Relaxed structures from a DFT study of HCHO adsorbed on Ni-terminated δ-Ni2Si(100) (axes b < a < c)

They can include metastable forms and reference structures, such as a clean host or a free molecule. Learned potentials proposed many of the starting structures, and made any amorphous part.

A slab (CH2Ni48OSi24), relaxed in rev-vdW-DF2 with the first 32 atoms held:
76
Lattice="10.2355 0 0 -0.551 10.2207 0 0 0 22.5" pbc="T T F"
Ni 0.311 1.679 6
Ni 7.85 4.234 6
Ni 5.154 6.789 6
Ni 2.457 9.344 6
Ni 4.737 0.949 6.646
Ni 2.041 3.504 6.646
Ni 9.58 6.059 6.646
Ni 6.883 8.614 6.646
Si 9.008 0.055 6.872
Si 6.311 2.61 6.872
Si 3.615 5.165 6.872
Si 0.918 7.72 6.872
Si 2.542 1.332 7.232
Si -0.155 3.887 7.232
Si 7.384 6.443 7.232
Si 4.687 8.998 7.232
Ni 8.507 2.226 7.459
Ni 5.81 4.782 7.459
Ni 3.114 7.337 7.459
Ni 0.417 9.892 7.459
Ni 6.777 0.401 8.104
Ni 4.081 2.956 8.104
Ni 1.384 5.511 8.104
Ni 8.923 8.067 8.104
Ni 0.762 2.154 8.508
Ni 8.3 4.709 8.508
Ni 5.604 7.264 8.508
Ni 2.907 9.819 8.508
Ni 9.268 0.329 9.154
Ni 6.571 2.884 9.154
Ni 3.874 5.439 9.154
Ni 1.178 7.994 9.154
Si 9.829 6.326 9.235
Si 4.996 1.225 9.35
Si 2.31 3.768 9.351
Si 7.134 8.895 9.359
Si 8.73 2.466 9.793
Si 6.031 5.017 9.794
Si 3.349 7.571 9.782
Si 0.642 10.136 9.778
Ni 2.776 1.579 9.935
Ni 0.085 4.135 9.883
Ni 7.612 6.691 9.897
Ni 4.921 9.249 9.934
Ni 7.194 0.843 10.54
Ni 4.494 3.398 10.543
Ni 1.834 5.904 10.58
Ni 9.304 8.527 10.568
Ni 0.353 1.721 11.039
Ni 5.211 6.844 11.032
Ni 2.504 9.391 11.042
Ni 7.875 4.273 11.084
Ni 9.57 6.048 11.427
Ni 4.722 0.936 11.581
Ni 1.998 3.509 11.601
Ni 6.893 8.575 11.608
Si 0.921 7.701 11.915
Ni 8.481 2.182 12.226
Si -0.192 3.863 12.176
Ni 5.75 4.771 12.229
Si 7.381 6.404 12.22
Ni 3.124 7.308 12.219
Ni 0.389 9.881 12.219
Si 2.526 1.329 12.263
Si 6.245 2.555 12.283
Si 3.497 5.086 12.333
Si 4.692 8.991 12.265
Si 8.386 10.184 12.273
Ni 6.744 0.37 12.905
Ni 4.041 2.92 12.91
Ni 1.22 5.577 12.978
Ni 8.993 7.902 12.973
H -0.423 7.966 14.446
O 0.163 5.938 14.559
C 9.483 6.824 14.597
H 8.697 6.691 15.36

A slab (CH2Ni48OSi24), relaxed in rev-vdW-DF2 with the first 32 atoms held:
76
Lattice="10.2355 0 0 -0.551 10.2207 0 0 0 22.5" pbc="T T F"
Ni 0.311 1.679 6
Ni 7.85 4.234 6
Ni 5.154 6.789 6
Ni 2.457 9.344 6
Ni 4.737 0.949 6.646
Ni 2.041 3.504 6.646
Ni 9.58 6.059 6.646
Ni 6.883 8.614 6.646
Si 9.008 0.055 6.872
Si 6.311 2.61 6.872
Si 3.615 5.165 6.872
Si 0.918 7.72 6.872
Si 2.542 1.332 7.232
Si -0.155 3.887 7.232
Si 7.384 6.443 7.232
Si 4.687 8.998 7.232
Ni 8.507 2.226 7.459
Ni 5.81 4.782 7.459
Ni 3.114 7.337 7.459
Ni 0.417 9.892 7.459
Ni 6.777 0.401 8.104
Ni 4.081 2.956 8.104
Ni 1.384 5.511 8.104
Ni 8.923 8.067 8.104
Ni 0.762 2.154 8.508
Ni 8.3 4.709 8.508
Ni 5.604 7.264 8.508
Ni 2.907 9.819 8.508
Ni 9.268 0.329 9.154
Ni 6.571 2.884 9.154
Ni 3.874 5.439 9.154
Ni 1.178 7.994 9.154
Si 4.988 1.223 9.346
Si 2.301 3.769 9.346
Si 9.837 6.333 9.351
Si 7.142 8.886 9.35
Si 8.747 2.458 9.792
Si 6.04 5.024 9.783
Si 3.332 7.589 9.792
Si 0.642 10.129 9.769
Ni 0.084 4.135 9.918
Ni 7.608 6.679 9.93
Ni 4.922 9.249 9.918
Ni 2.773 1.577 9.965
Ni 7.187 0.845 10.536
Ni 4.503 3.401 10.527
Ni 1.805 5.944 10.536
Ni 9.308 8.473 10.513
Ni 7.906 4.263 11.036
Ni 5.18 6.846 11.036
Ni 0.395 1.729 11.06
Ni 2.504 9.431 11.06
Ni 4.694 0.971 11.585
Ni 2.065 3.461 11.585
Ni 9.558 6.019 11.583
Ni 6.844 8.591 11.582
Ni 0.343 9.812 12.107
Ni 8.509 2.189 12.207
Si 6.283 2.559 12.226
Si -0.129 3.851 12.246
Ni 5.803 4.773 12.183
Si 3.566 5.134 12.226
Ni 3.075 7.337 12.207
Si 4.65 9.021 12.246
Si 7.371 6.429 12.263
Si 0.84 7.627 12.289
Si 8.369 10.193 12.286
Si 2.493 1.279 12.44
Ni 6.732 0.381 12.891
Ni 4.106 2.983 12.92
Ni 1.368 5.464 12.892
Ni 8.878 8.02 12.896
O 2.406 1.184 14.127
C 3.352 2.185 14.528
H 4.182 1.73 15.09
H 2.852 2.986 15.093

A slab (CH2Ni48OSi24), relaxed in rev-vdW-DF2 with the first 32 atoms held:
76
Lattice="10.2355 0 0 -0.551 10.2207 0 0 0 22.5" pbc="T T F"
Ni 0.311 1.679 6
Ni 7.85 4.234 6
Ni 5.154 6.789 6
Ni 2.457 9.344 6
Ni 4.737 0.949 6.646
Ni 2.041 3.504 6.646
Ni 9.58 6.059 6.646
Ni 6.883 8.614 6.646
Si 9.008 0.055 6.872
Si 6.311 2.61 6.872
Si 3.615 5.165 6.872
Si 0.918 7.72 6.872
Si 2.542 1.332 7.232
Si -0.155 3.887 7.232
Si 7.384 6.443 7.232
Si 4.687 8.998 7.232
Ni 8.507 2.226 7.459
Ni 5.81 4.782 7.459
Ni 3.114 7.337 7.459
Ni 0.417 9.892 7.459
Ni 6.777 0.401 8.104
Ni 4.081 2.956 8.104
Ni 1.384 5.511 8.104
Ni 8.923 8.067 8.104
Ni 0.762 2.154 8.508
Ni 8.3 4.709 8.508
Ni 5.604 7.264 8.508
Ni 2.907 9.819 8.508
Ni 9.268 0.329 9.154
Ni 6.571 2.884 9.154
Ni 3.874 5.439 9.154
Ni 1.178 7.994 9.154
Si 5.001 1.219 9.33
Si 2.296 3.781 9.321
Si 9.836 6.334 9.344
Si 7.145 8.885 9.342
Si 8.735 2.466 9.783
Si 6.032 5.015 9.793
Si 3.339 7.58 9.784
Si 0.641 10.128 9.791
Ni 2.776 1.581 9.895
Ni 0.078 4.136 9.925
Ni 7.617 6.687 9.926
Ni 4.925 9.243 9.922
Ni 7.203 0.836 10.533
Ni 1.795 5.962 10.535
Ni 9.343 8.507 10.54
Ni 4.488 3.383 10.598
Ni 7.888 4.271 11.045
Ni 5.186 6.83 11.042
Ni 2.497 9.389 11.047
Ni 0.346 1.716 11.05
Ni 2.031 3.471 11.549
Ni 4.702 0.934 11.559
Ni 9.558 6.034 11.576
Ni 6.862 8.588 11.571
Si 2.523 1.321 12.209
Ni 8.48 2.197 12.218
Si 6.243 2.541 12.187
Ni 5.793 4.764 12.229
Si 3.551 5.107 12.161
Ni 3.082 7.318 12.219
Ni 0.394 9.862 12.22
Si -0.161 3.863 12.251
Si 7.37 6.426 12.256
Si 0.842 7.644 12.289
Si 4.67 8.989 12.25
Si 8.393 10.2 12.272
Ni 6.738 0.367 12.876
Ni 1.36 5.463 12.881
Ni 8.881 8.026 12.904
Ni 4.059 2.966 13.03
O 3.646 2.738 14.893
C 4.813 3.276 14.928
H 5.706 2.648 15.111
H 4.92 4.359 15.127

A slab (CH2Ni48OSi24), relaxed in rev-vdW-DF2 with the first 32 atoms held:
76
Lattice="10.2355 0 0 -0.551 10.2207 0 0 0 22.5" pbc="T T F"
Ni 0.311 1.679 6
Ni 7.85 4.234 6
Ni 5.154 6.789 6
Ni 2.457 9.344 6
Ni 4.737 0.949 6.646
Ni 2.041 3.504 6.646
Ni 9.58 6.059 6.646
Ni 6.883 8.614 6.646
Si 9.008 0.055 6.872
Si 6.311 2.61 6.872
Si 3.615 5.165 6.872
Si 0.918 7.72 6.872
Si 2.542 1.332 7.232
Si -0.155 3.887 7.232
Si 7.384 6.443 7.232
Si 4.687 8.998 7.232
Ni 8.507 2.226 7.459
Ni 5.81 4.782 7.459
Ni 3.114 7.337 7.459
Ni 0.417 9.892 7.459
Ni 6.777 0.401 8.104
Ni 4.081 2.956 8.104
Ni 1.384 5.511 8.104
Ni 8.923 8.067 8.104
Ni 0.762 2.154 8.508
Ni 8.3 4.709 8.508
Ni 5.604 7.264 8.508
Ni 2.907 9.819 8.508
Ni 9.268 0.329 9.154
Ni 6.571 2.884 9.154
Ni 3.874 5.439 9.154
Ni 1.178 7.994 9.154
Si 2.3 3.779 9.349
Si 7.139 8.88 9.274
Si 4.989 1.232 9.351
Si 9.845 6.326 9.352
Si 8.73 2.472 9.782
Si 6.036 5.015 9.794
Si 3.337 7.575 9.791
Si 0.652 10.13 9.774
Ni 2.776 1.582 9.936
Ni 0.081 4.139 9.935
Ni 7.62 6.68 9.905
Ni 4.919 9.252 9.886
Ni 4.496 3.398 10.542
Ni 1.803 5.955 10.544
Ni 7.153 0.868 10.565
Ni 9.365 8.464 10.567
Ni 0.353 1.734 11.041
Ni 7.899 4.271 11.045
Ni 2.516 9.405 11.035
Ni 5.176 6.813 11.063
Ni 6.854 8.574 11.476
Ni 4.751 0.925 11.6
Ni 2.029 3.492 11.581
Ni 9.536 6.06 11.6
Si 8.983 0.025 11.909
Ni 8.485 2.212 12.247
Ni 5.794 4.737 12.222
Si 7.362 6.432 12.23
Ni 3.064 7.328 12.226
Si 4.682 8.975 12.185
Ni 0.42 9.872 12.192
Si 2.545 1.329 12.263
Si 6.249 2.518 12.336
Si -0.167 3.884 12.263
Si 3.555 5.111 12.281
Si 0.815 7.644 12.296
Ni 4.048 2.93 12.912
Ni 1.347 5.478 12.907
Ni 6.867 0.312 12.975
Ni 8.822 8.11 12.989
H 6.264 9.67 14.461
O 8.289 9.083 14.562
C 7.395 9.996 14.607
H 8.084 0.572 15.358

A slab (CH2Ni48OSi24), relaxed in rev-vdW-DF2 with the first 32 atoms held:
76
Lattice="10.2355 0 0 -0.551 10.2207 0 0 0 22.5" pbc="T T F"
Ni 0.311 1.679 6
Ni 7.85 4.234 6
Ni 5.154 6.789 6
Ni 2.457 9.344 6
Ni 4.737 0.949 6.646
Ni 2.041 3.504 6.646
Ni 9.58 6.059 6.646
Ni 6.883 8.614 6.646
Si 9.008 0.055 6.872
Si 6.311 2.61 6.872
Si 3.615 5.165 6.872
Si 0.918 7.72 6.872
Si 2.542 1.332 7.232
Si -0.155 3.887 7.232
Si 7.384 6.443 7.232
Si 4.687 8.998 7.232
Ni 8.507 2.226 7.459
Ni 5.81 4.782 7.459
Ni 3.114 7.337 7.459
Ni 0.417 9.892 7.459
Ni 6.777 0.401 8.104
Ni 4.081 2.956 8.104
Ni 1.384 5.511 8.104
Ni 8.923 8.067 8.104
Ni 0.762 2.154 8.508
Ni 8.3 4.709 8.508
Ni 5.604 7.264 8.508
Ni 2.907 9.819 8.508
Ni 9.268 0.329 9.154
Ni 6.571 2.884 9.154
Ni 3.874 5.439 9.154
Ni 1.178 7.994 9.154
Si 2.302 3.775 9.344
Si 9.836 6.334 9.344
Si 5.003 1.212 9.361
Si 7.131 8.893 9.361
Si 8.738 2.47 9.784
Si 6.033 5.037 9.79
Si 3.343 7.579 9.764
Si 0.66 10.128 9.79
Ni 2.785 1.577 9.93
Ni 0.081 4.136 9.917
Ni 7.615 6.699 9.93
Ni 4.915 9.238 9.972
Ni 7.198 0.845 10.522
Ni 4.514 3.38 10.533
Ni 1.816 5.967 10.532
Ni 9.323 8.522 10.533
Ni 0.361 1.712 11.036
Ni 7.881 4.285 11.036
Ni 5.144 6.865 11.06
Ni 2.534 9.339 11.06
Ni 4.729 0.896 11.606
Ni 2.011 3.463 11.572
Ni 9.54 6.027 11.572
Ni 6.83 8.603 11.606
Ni 8.5 2.219 12.189
Si -0.169 3.872 12.248
Ni 5.776 4.776 12.195
Si 3.538 5.069 12.208
Si 0.827 7.639 12.208
Ni 0.413 9.857 12.195
Si 2.553 1.292 12.262
Si 6.249 2.571 12.264
Si 7.344 6.451 12.262
Ni 3.034 7.251 12.334
Si 8.421 10.21 12.264
Si 4.691 9.003 12.459
Ni 6.826 0.453 12.863
Ni 4.046 2.92 12.889
Ni 1.326 5.45 12.902
Ni 8.889 8.03 12.889
O 4.392 8.688 14.107
C 3.428 7.66 14.224
H 3.855 6.779 14.724
H 2.524 8.029 14.731
